Relaxed structures: Pm-3m CsPbF3(110) on P212121 Ag2GeO3(001)

1 cell of CsPbF3(110) on 1 of Ag2GeO3(001), with [001] along [100]; the film is strained by +2.1% and −3.1% in the plane and −0.5% along its normal. The learned potential PET-MAD placed the film on the substrate, for up to three pairs of terminations. DFT then relaxed up to 6 Å on each side of the interface, with the rest of the substrate held and the rest of the film rigid, and the same atoms of each slab alone.

The interface (20 Ag, 6 Cs, 18 F, 10 Ge, 30 O and 6 Pb atoms), relaxed in r2SCAN+rVV10:
90
Lattice="4.6517 0 0 0 6.9306 0 0 0 60.48" pbc="T T F"
O 1.116 6.432 7.653
Ag 2.29 1.195 8.287
Ag 4.606 2.594 9.048
O 3.809 4.724 9.149
Ge 0.316 6.095 9.106
O 4.15 0.563 9.764
O 2.001 2.812 10.05
Ge 2.62 4.372 10.45
O 1.409 5.653 10.487
Ag 2.786 0.8 11.335
O 3.319 4.382 12.07
Ag 0.125 2.71 12.28
Ag 4.636 6.12 12.72
O 1.399 0.975 12.932
Ag 1.905 4.347 13.833
Ge 2.22 0.901 14.478
O 3.365 2.278 14.512
O 3.014 6.319 14.737
O 0.688 4.077 15.563
O 1.039 1.187 15.788
Ge 4.545 2.564 15.822
Ag 4.231 6.049 16.466
O 3.725 2.49 17.367
Ag 2.239 4.202 17.517
Ag 2.413 0.737 18.027
O 0.927 5.955 18.177
Ag 0.421 2.583 19.078
Ge 0.106 6.029 19.722
O 3.612 4.653 19.756
O 3.964 0.612 19.981
O 1.638 2.853 20.807
O 1.286 5.743 21.032
Ge 2.432 4.367 21.066
Ag 2.747 0.882 21.711
O 3.252 4.44 22.612
Ag 0.087 2.728 22.762
Ag 4.565 6.194 23.271
O 1.399 0.975 23.421
Ag 1.905 4.347 24.322
Ge 2.22 0.901 24.967
O 3.365 2.278 25.001
O 3.014 6.319 25.226
O 0.688 4.077 26.051
O 1.039 1.187 26.277
Ge 4.545 2.564 26.31
Ag 4.231 6.049 26.955
O 3.711 2.49 27.843
Ag 2.25 4.224 28.017
Ag 2.397 0.723 28.51
O 0.905 5.94 28.693
Ag 0.415 2.619 29.535
Ge 0.088 6.026 30.239
O 3.561 4.689 30.286
O 3.972 0.633 30.439
O 1.634 2.889 31.273
Ge 2.412 4.41 31.636
O 1.237 5.758 31.571
Ag 2.662 0.805 32.106
Ag 4.613 2.664 32.788
O 3.18 4.386 33.177
F 1.763 0.95 34.062
Pb 1.878 3.115 35.14
Cs 4.192 6.45 35.19
F 4.062 2.556 35.415
F 2.025 4.868 36.772
F 1.831 1.801 37.014
Cs 4.204 3.233 38.534
Pb 1.898 6.693 38.475
F 4.223 6.49 38.82
F 1.901 1.49 40.131
F 1.901 4.955 40.131
Pb 1.901 3.223 41.821
F 4.227 3.223 41.821
Cs 4.227 6.688 41.821
F 1.901 1.49 43.51
F 1.901 4.955 43.51
Cs 4.227 3.223 45.199
Pb 1.901 6.688 45.199
F 4.227 6.688 45.199
F 1.901 1.49 46.889
F 1.901 4.955 46.889
F 4.233 2.974 48.252
Cs 4.229 6.684 48.514
Pb 1.905 3.179 48.561
F 1.901 5.294 50.085
F 1.895 1.395 50.239
F 4.227 6.245 51.533
Cs 4.228 3.097 51.675
Pb 1.901 6.455 51.974
F 1.901 4.354 52.762

The strained slab of Pm-3m CsPbF3(110) alone (6 Cs, 18 F and 6 Pb atoms), relaxed in r2SCAN+rVV10:
30
Lattice="4.6517 0 0 0 6.9306 0 0 0 32" pbc="T T F"
F 1.919 0.883 6.789
Pb 1.918 2.98 7.562
Cs 4.245 6.564 7.863
F 4.244 2.767 8
F 1.916 4.855 9.304
F 1.917 1.847 9.45
Cs 4.245 3.234 11.01
Pb 1.92 6.64 10.975
F 4.247 6.377 11.266
F 1.919 1.493 12.628
F 1.919 4.958 12.628
Pb 1.919 3.225 14.317
F 4.245 3.225 14.317
Cs 4.245 6.691 14.317
F 1.919 1.493 16.006
F 1.919 4.958 16.006
Cs 4.245 3.225 17.696
Pb 1.919 6.691 17.696
F 4.245 6.691 17.696
F 1.919 1.493 19.385
F 1.919 4.958 19.385
F 4.251 2.977 20.748
Cs 4.247 6.686 21.011
Pb 1.923 3.182 21.057
F 1.919 5.297 22.581
F 1.913 1.397 22.735
F 4.245 6.247 24.03
Cs 4.246 3.1 24.171
Pb 1.918 6.457 24.47
F 1.919 4.356 25.259
